Relaxed structures from a DFT study of a free-standing (011) film of 8 cation layers cut from non-polar orthorhombic (Pbcn) Hf0.5Zr0.5O2; indexed on a 4.9 × 5.7 × 5.2 Å cell, Hf and Zr in alternate planes, bare

They can include metastable forms, forms that only their symmetry keeps from distorting, and reference structures, such as a clean host or a free molecule. Many lattices were held, and may come from another functional. Learned potentials proposed many of the starting structures, and made any amorphous part.

A film (8 Hf, 32 O and 8 Zr atoms), relaxed in r2SCAN+rVV10:
48
Lattice="4.9491 0 0 0 7.7174 0 0 0 28.9" pbc="T T F"
O 0.577 7.427 6.997
O 3.634 2.788 7.53
O 1.322 4.374 7.8
Hf 4.672 1.227 8.027
Zr 0.019 5.811 7.98
O 3.457 7.377 8.396
O 1.357 1.614 9.087
Hf 2.476 3.424 9.074
O 3.78 4.902 9.536
O 0.934 6.423 9.724
Zr 2.419 0.062 10.039
O 3.768 1.797 10.063
O 1.154 3.712 10.821
Hf 4.923 5.409 11.294
O 3.598 6.973 11.509
Zr 0.04 2.216 11.728
O 1.386 0.699 11.77
O 3.823 3.959 12.213
O 1.318 5.778 12.815
O 3.84 1.397 13.328
Hf 2.524 7.579 13.281
O 1.092 2.777 13.574
Zr 2.457 4.253 13.73
O 3.596 6.067 14.131
O 1.137 0.174 14.717
Hf 4.931 1.949 15.117
O 3.597 3.455 15.289
O 1.391 4.83 15.543
Zr 0.052 6.341 15.567
O 3.805 0.466 16.016
O 1.345 2.275 16.62
Hf 2.522 3.987 17.115
O 3.838 5.536 17.106
O 1.105 6.976 17.362
Zr 2.458 0.803 17.541
O 3.623 2.524 18.018
O 1.302 4.418 18.741
Hf 4.926 6.09 18.809
O 3.498 7.527 19.135
O 1.353 1.324 19.36
Zr 4.944 2.772 19.809
O 3.842 4.621 19.773
O 1.041 6.576 20.423
Hf 2.55 0.369 20.81
Zr 2.236 4.993 20.903
O 3.735 1.899 21.086
O 1.104 3.481 21.355
O 3.075 6.523 21.903
